Relaxed structures from a DFT study of gaseous Sb4; name: tetraantimony

They can include metastable forms and fragments. An ion may have rearranged or come apart. Learned potentials proposed many of the starting structures.

The neutral form of the molecule with SMILES [Sb]12[Sb]3[Sb]1[Sb]23 (4 Sb atoms, singlet), relaxed in ωB97X-D3(BJ):
4
pbc="F F F"
Sb 1.546 -0.094 -0.634
Sb -0.912 -1.287 -0.559
Sb 0.077 -0.056 1.671
Sb -0.712 1.437 -0.478

The cation of the molecule with SMILES [Sb]12[Sb]3[Sb]1[Sb]23 (4 Sb atoms, charge +1, doublet), relaxed in ωB97X-D3(BJ):
4
pbc="F F F"
Sb 1.562 0.029 -0.663
Sb -1.015 -1.285 -0.444
Sb 0.217 -0.148 1.676
Sb -0.764 1.404 -0.57

The anion of the molecule with SMILES [Sb]12[Sb]3[Sb]1[Sb]23 (4 Sb atoms, charge -1, doublet), relaxed in ωB97X-D3(BJ):
4
pbc="F F F"
Sb 1.739 0.162 -0.661
Sb -1.199 -1.372 -0.408
Sb 0.197 -0.115 1.586
Sb -0.736 1.325 -0.517
